Relaxed point defects in ScInSe3 (Fddd)

Each is one defect in a periodic cell, named by the atoms that it adds and removes. Nearby atoms may have rearranged, and its site needn't be the most stable one. Unless it was free, the lattice is the bulk crystal's, which may come from another functional.

Sc in place of one Se atom (In12Sc13Se35, charge +3), relaxed in r2SCAN:
60
Lattice="11.2889 0 0 5.6444 0 -11.5987 5.6444 11.7308 0" pbc="T T T"
Sc 6.919 0.836 -10.698
Se 15.551 0.995 -10.64
Sc 12.753 4.81 -10.574
Se 15.505 4.947 -10.62
Sc 18.269 4.955 -10.649
Sc 18.31 8.862 -10.567
Se 9.608 1.095 -10.501
Se 9.767 4.807 -10.502
Se 9.739 8.816 -10.536
Se 15.586 8.756 -10.537
Se 12.703 6.736 -8.751
Se 12.824 2.938 -8.732
Se 18.35 6.792 -8.704
In 9.731 10.864 -8.742
Se 12.612 10.895 -8.661
In 10.242 2.861 -8.606
In 9.977 6.925 -8.554
In 15.458 6.877 -8.63
Se 18.265 10.669 -8.641
In 15.386 10.753 -8.642
In 16.713 3.017 -8.54
Sc 12.748 4.821 -6.881
Se 9.684 0.967 -6.751
Se 4.386 1.101 -6.823
Se 15.478 4.82 -6.826
Se 9.989 4.915 -6.768
Sc 18.311 8.78 -6.768
Se 9.741 8.83 -6.732
Se 15.584 8.834 -6.745
Sc 7.003 0.779 -6.563
Se 12.735 2.847 -4.858
Sc 4.186 2.944 -4.781
Se 6.93 2.906 -4.816
Se 7.144 6.802 -4.82
Se 12.62 6.844 -4.825
Sc 9.878 6.864 -4.758
Se 18.276 10.657 -4.813
Se 12.801 10.713 -4.745
Sc 15.56 10.72 -4.714
In 12.579 4.819 -3.1
In 7.073 8.708 -2.953
Se 9.906 0.91 -2.857
In 12.737 0.888 -2.944
Se 4.171 1.029 -2.878
In 7.128 0.988 -2.914
Se 4.095 4.834 -2.862
In 6.943 4.883 -2.877
Se 9.872 4.952 -2.864
In 12.78 8.737 -2.89
Se 9.915 8.757 -2.867
Se 15.543 8.831 -2.835
Sc 4.186 2.911 -1.025
Se 6.901 2.958 -0.998
Se 7.085 6.762 -0.974
Sc 9.804 6.875 -1.012
Se 12.771 10.659 -1.015
Se 6.972 10.764 -1.013
Se 12.586 6.802 -0.889
Sc 15.511 10.751 -0.923
Se 12.719 2.981 -0.848

Sc in place of one Se atom (In12Sc13Se35, charge +5), loosely relaxed in r2SCAN:
60
Lattice="11.2889 0 0 5.6444 0 -11.5987 5.6444 11.7308 0" pbc="T T T"
Sc 7.06 0.717 -10.816
Sc 18.378 5.085 -10.771
Se 15.679 0.989 -10.561
Sc 12.711 4.936 -10.632
Se 9.788 8.811 -10.562
Se 9.691 1.088 -10.469
Se 9.819 4.815 -10.483
Se 15.595 4.911 -10.548
Se 15.615 8.766 -10.544
Sc 18.335 8.922 -10.548
Se 12.688 3.038 -8.771
Se 12.724 6.801 -8.758
Se 18.39 6.794 -8.727
In 9.881 10.742 -8.704
In 15.286 2.795 -8.603
In 15.495 6.885 -8.64
In 15.473 10.731 -8.586
Se 18.329 10.711 -8.638
Se 12.685 10.971 -8.648
In 10.077 2.856 -8.548
In 9.99 6.922 -8.533
Se 15.488 4.783 -6.839
Se 10 4.894 -6.761
Sc 12.739 4.948 -6.828
Sc 18.353 8.793 -6.802
Se 4.362 0.994 -6.739
Se 9.712 0.97 -6.704
Se 9.789 8.809 -6.708
Se 15.621 8.792 -6.727
Sc 7.024 0.823 -6.525
Se 12.741 2.844 -4.876
Se 7.167 6.76 -4.851
Se 18.275 10.647 -4.858
Se 6.941 2.918 -4.806
Se 12.638 6.859 -4.847
Se 12.813 10.741 -4.774
Sc 4.187 2.931 -4.704
Sc 9.897 6.845 -4.723
Sc 15.572 10.693 -4.712
In 12.654 4.818 -3.133
In 12.758 0.872 -3.001
In 6.979 8.683 -3.042
In 7.198 1.024 -2.904
In 7.073 4.863 -2.867
Se 9.897 8.771 -2.878
In 12.665 8.821 -2.919
Se 15.491 8.769 -2.864
Se 9.944 0.88 -2.83
Se 4.182 1.02 -2.838
Se 4.103 4.828 -2.836
Se 9.945 4.955 -2.816
Se 6.976 10.7 -1.066
Sc 4.224 2.904 -1
Se 6.944 2.98 -0.971
Se 7.111 6.796 -1.002
Sc 9.818 6.926 -1.015
Sc 15.492 10.648 -0.992
Se 12.776 10.705 -1.006
Se 12.605 6.888 -0.93
Se 12.755 2.966 -0.769

Sc in place of one Se atom (In12Sc13Se35, charge +2, atomic moments summing to 0.7 μB), loosely relaxed in r2SCAN:
60
Lattice="11.2889 0 0 5.6444 0 -11.5987 5.6444 11.7308 0" pbc="T T T"
Se 15.511 0.94 -10.658
Se 9.964 1.04 -10.701
Se 10.095 4.808 -10.709
Se 15.425 4.89 -10.678
Sc 7.037 0.925 -10.63
Sc 18.368 8.707 -10.607
Se 9.806 8.817 -10.589
Se 15.631 8.791 -10.612
Sc 12.734 0.788 -10.54
Sc 12.75 5.215 -10.538
Se 12.792 2.998 -8.933
Se 7.092 2.84 -8.805
In 9.879 2.959 -8.759
In 15.541 6.832 -8.775
In 9.846 6.831 -8.711
Se 18.324 6.876 -8.689
In 9.937 10.665 -8.679
Se 18.315 10.727 -8.687
Se 12.683 10.817 -8.715
In 15.648 3.019 -8.616
Se 12.718 6.884 -8.617
In 15.392 10.604 -8.599
Se 9.794 0.92 -6.896
Se 4.323 0.974 -6.879
Se 9.979 4.899 -6.874
Sc 7.051 1.016 -6.785
Sc 12.707 4.903 -6.772
Se 15.412 4.92 -6.797
Se 9.741 8.728 -6.772
Sc 18.321 8.693 -6.699
Se 15.595 8.774 -6.713
Se 6.867 3.022 -5.08
Se 12.754 2.945 -4.96
Se 12.591 6.838 -4.906
Se 18.248 10.729 -4.872
Sc 4.202 2.897 -4.832
Se 7.136 6.836 -4.786
Sc 9.859 6.815 -4.776
Sc 15.515 10.796 -4.766
Se 12.807 11.057 -4.563
In 12.695 4.882 -3.053
In 7.055 8.835 -2.996
In 12.653 8.858 -3.048
Se 4.131 1.03 -2.937
Se 9.996 0.97 -2.904
Se 4.206 4.811 -2.926
Se 9.92 4.902 -2.908
Se 9.876 8.752 -2.932
Se 15.501 8.851 -2.919
In 12.7 0.984 -2.837
In 7.075 4.782 -2.823
In 7.121 1.545 -2.705
Sc 4.011 2.928 -1.13
Sc 9.924 6.838 -1.057
Se 12.653 7.001 -1.093
Sc 15.571 10.732 -1.095
Se 7.209 6.867 -0.967
Se 12.711 2.928 -0.919
Se 6.992 10.747 -0.94
Se 12.84 10.741 -0.814

In in place of one Se atom (In13Sc12Se35, charge +1), loosely relaxed in r2SCAN:
60
Lattice="11.2889 0 0 5.6444 0 -11.5987 5.6444 11.7308 0" pbc="T T T"
Se 9.83 1.046 -10.667
Se 10.08 4.846 -10.656
Sc 7.08 0.943 -10.55
Se 15.624 0.971 -10.628
Se 15.433 4.925 -10.603
Se 15.584 8.833 -10.636
Sc 18.274 8.826 -10.565
Se 9.724 8.85 -10.598
Sc 12.736 5.242 -10.448
Se 12.811 3.08 -8.827
Se 7.112 2.876 -8.704
In 10.069 2.885 -8.748
In 9.717 6.793 -8.683
In 15.456 6.901 -8.72
Se 18.268 6.893 -8.706
In 9.767 10.744 -8.679
Se 18.296 10.72 -8.674
Se 12.69 10.784 -8.736
In 15.656 2.943 -8.552
In 15.456 10.71 -8.614
Se 12.691 6.931 -8.533
Se 4.362 0.942 -6.757
Se 9.821 0.935 -6.776
Sc 7.093 0.969 -6.841
Se 9.974 4.873 -6.823
Sc 12.722 4.88 -6.786
Se 9.738 8.702 -6.791
Sc 18.319 8.788 -6.797
Se 15.45 4.866 -6.717
Se 15.607 8.78 -6.727
Se 12.79 10.546 -4.994
Se 12.737 2.88 -4.886
Se 6.876 2.744 -4.757
Sc 4.161 2.896 -4.773
Sc 9.885 6.8 -4.797
Se 12.615 6.789 -4.838
Sc 15.521 10.701 -4.794
Se 18.253 10.716 -4.811
Se 7.172 6.867 -4.749
In 6.696 0.619 -3.219
In 12.672 4.871 -2.995
Se 9.741 0.925 -2.894
In 12.483 0.987 -2.897
Se 9.919 4.897 -2.85
Se 9.995 8.723 -2.934
In 7.243 8.83 -2.923
Se 15.564 8.821 -2.898
Se 4.101 1.036 -2.798
Se 4.151 4.784 -2.84
In 6.985 4.903 -2.76
In 12.852 8.7 -2.819
Sc 3.863 2.954 -0.981
Sc 9.967 6.865 -1.014
Sc 15.51 10.674 -1.014
Se 6.928 10.797 -1.02
Se 12.778 10.797 -1.045
In 8.556 2.797 -0.869
Se 12.576 2.884 -0.939
Se 12.684 6.871 -0.892
Se 7.271 6.971 -0.835

In in place of one Se atom (In13Sc12Se35, charge +3), loosely relaxed in r2SCAN:
60
Lattice="11.2889 0 0 5.6444 0 -11.5987 5.6444 11.7308 0" pbc="T T T"
Sc 7.06 0.817 -10.876
Se 15.669 0.965 -10.657
Se 9.726 1.017 -10.63
Se 9.92 4.818 -10.559
Se 15.429 4.896 -10.596
Sc 12.681 4.956 -10.587
Se 9.792 8.814 -10.632
Se 15.621 8.791 -10.639
Sc 18.343 8.805 -10.617
In 10.03 2.839 -8.758
In 15.284 2.845 -8.777
In 15.463 6.896 -8.784
In 9.906 10.741 -8.766
Se 12.669 3.017 -8.697
Se 12.696 6.83 -8.687
In 9.921 6.893 -8.675
Se 18.344 6.85 -8.674
In 15.503 10.742 -8.67
Se 18.344 10.687 -8.723
Se 12.707 11.003 -8.725
In 7.096 4.157 -7.838
Se 4.388 1.058 -6.863
Se 15.522 4.811 -6.881
Se 9.746 0.993 -6.801
Se 9.956 4.915 -6.81
Sc 12.721 4.941 -6.802
Se 9.794 8.797 -6.798
Se 15.611 8.817 -6.801
Sc 18.356 8.845 -6.812
Sc 7.055 0.835 -6.586
Se 6.96 2.948 -4.893
Se 7.149 6.805 -4.867
Sc 4.205 2.924 -4.77
Se 12.777 2.953 -4.84
Se 12.619 6.83 -4.833
Sc 9.882 6.869 -4.769
Se 12.789 10.74 -4.777
Sc 15.554 10.69 -4.782
Se 18.27 10.73 -4.833
In 12.672 4.885 -2.974
In 7.062 8.736 -3.032
Se 9.875 0.886 -2.92
Se 4.255 1.028 -2.917
In 7.099 0.993 -2.906
In 12.693 0.999 -2.877
Se 4.226 4.848 -2.927
Se 9.868 4.938 -2.923
Se 9.874 8.753 -2.9
Se 15.524 8.785 -2.929
In 7.036 4.924 -2.83
In 12.707 8.729 -2.788
Sc 4.247 2.95 -1.058
Sc 15.488 10.677 -1.074
Se 12.791 2.917 -0.958
Se 6.973 2.963 -1.01
Sc 9.874 6.828 -1.049
Se 12.605 6.804 -0.955
Se 7.13 6.852 -0.973
Se 6.962 10.702 -1.042
Se 12.784 10.705 -0.971

In in place of one Se atom (In13Sc12Se35, charge +5), relaxed in r2SCAN:
60
Lattice="11.2889 0 0 5.6444 0 -11.5987 5.6444 11.7308 0" pbc="T T T"
Se 9.913 1.144 -10.673
Se 10.14 4.859 -10.67
Sc 7.056 0.978 -10.606
Se 15.588 0.964 -10.568
Se 15.454 4.927 -10.649
Sc 18.332 8.674 -10.617
Se 15.62 8.847 -10.649
Se 9.755 8.892 -10.62
In 12.703 0.901 -10.454
Sc 12.796 5.303 -10.514
Se 12.84 3.039 -8.967
Se 7.134 2.902 -8.751
In 15.537 6.883 -8.785
In 9.903 3.01 -8.708
In 9.825 6.86 -8.729
Se 18.334 6.888 -8.698
In 10.005 10.699 -8.664
Se 18.301 10.693 -8.727
Se 12.744 10.846 -8.747
In 15.701 3.026 -8.596
Se 12.745 6.91 -8.551
In 15.447 10.625 -8.569
Se 9.844 0.948 -6.858
Sc 7.123 1.029 -6.858
Se 4.4 1.013 -6.801
Se 10.037 4.935 -6.847
Se 15.473 4.902 -6.755
Se 9.773 8.757 -6.817
Sc 18.334 8.79 -6.789
Sc 12.76 4.904 -6.749
Se 15.627 8.741 -6.727
Se 12.796 10.584 -4.97
Se 12.793 2.9 -4.88
Se 12.64 6.742 -4.872
Se 18.307 10.769 -4.867
Sc 4.215 2.944 -4.799
Sc 9.911 6.864 -4.79
Se 7.196 6.978 -4.846
Sc 15.57 10.784 -4.79
Se 6.999 2.833 -4.606
In 6.635 0.635 -3.189
In 6.879 5.071 -3.113
In 12.447 4.805 -3.036
In 12.973 8.609 -3.04
In 7.4 8.96 -2.979
Se 9.804 0.955 -2.945
In 12.447 0.986 -2.909
Se 4.229 4.861 -2.899
Se 9.777 4.961 -2.902
Se 10.065 8.773 -2.905
Se 15.576 8.884 -2.896
Se 4.089 1.107 -2.812
Se 7.16 6.802 -1.107
Se 12.663 6.89 -1.052
Sc 15.609 10.788 -1.091
Se 12.581 2.951 -0.996
Sc 3.863 3.065 -1.038
Sc 9.922 6.865 -1.02
Se 7.013 10.819 -0.994
Se 12.827 11.046 -0.925

In in place of one Se atom (In13Sc12Se35, charge -1), relaxed in r2SCAN:
60
Lattice="11.2889 0 0 5.6444 0 -11.5987 5.6444 11.7308 0" pbc="T T T"
Se 9.86 1.031 -10.681
Se 10.073 4.816 -10.689
Sc 7.099 0.911 -10.583
Se 15.633 0.905 -10.61
Se 15.425 4.912 -10.63
Se 9.809 8.776 -10.559
Se 15.646 8.799 -10.595
Sc 18.362 8.763 -10.572
Sc 12.747 5.195 -10.508
Se 7.083 2.855 -8.77
In 9.986 2.901 -8.766
Se 12.765 3.075 -8.805
In 9.832 6.822 -8.651
In 15.536 6.85 -8.735
Se 18.345 6.83 -8.676
In 9.779 10.711 -8.678
Se 18.305 10.653 -8.653
Se 12.71 10.769 -8.73
In 15.608 2.946 -8.589
Se 12.707 6.923 -8.596
In 15.462 10.706 -8.617
Se 4.315 0.946 -6.796
Se 9.811 0.947 -6.795
Sc 7.059 0.98 -6.824
Se 9.973 4.887 -6.825
Sc 12.716 4.915 -6.788
Se 15.426 4.895 -6.764
Sc 18.325 8.732 -6.768
Se 9.755 8.742 -6.749
Se 15.596 8.778 -6.734
Se 6.787 2.96 -5.104
Se 12.69 2.942 -4.943
Se 12.609 6.874 -4.871
Sc 4.133 2.908 -4.8
Sc 9.887 6.812 -4.762
Sc 15.535 10.738 -4.773
Se 18.258 10.688 -4.825
Se 12.819 10.765 -4.822
Se 7.174 6.833 -4.749
In 6.922 1.113 -3.105
In 12.676 4.898 -3.05
Se 9.924 0.916 -2.86
Se 4.08 1.035 -2.887
In 12.625 0.979 -2.854
Se 4.104 4.798 -2.863
Se 9.95 4.921 -2.856
In 7.126 8.795 -2.932
Se 9.936 8.75 -2.911
Se 15.536 8.796 -2.925
In 12.732 8.863 -2.793
In 7.029 4.775 -2.747
Sc 3.878 2.927 -1.032
Sc 9.939 6.864 -1.012
Se 12.659 6.886 -0.979
Sc 15.547 10.626 -1.028
Se 6.988 10.735 -0.966
Se 12.604 2.9 -0.895
Se 7.26 6.988 -0.843
Se 12.871 10.697 -0.824
In 7.964 2.367 -0.63
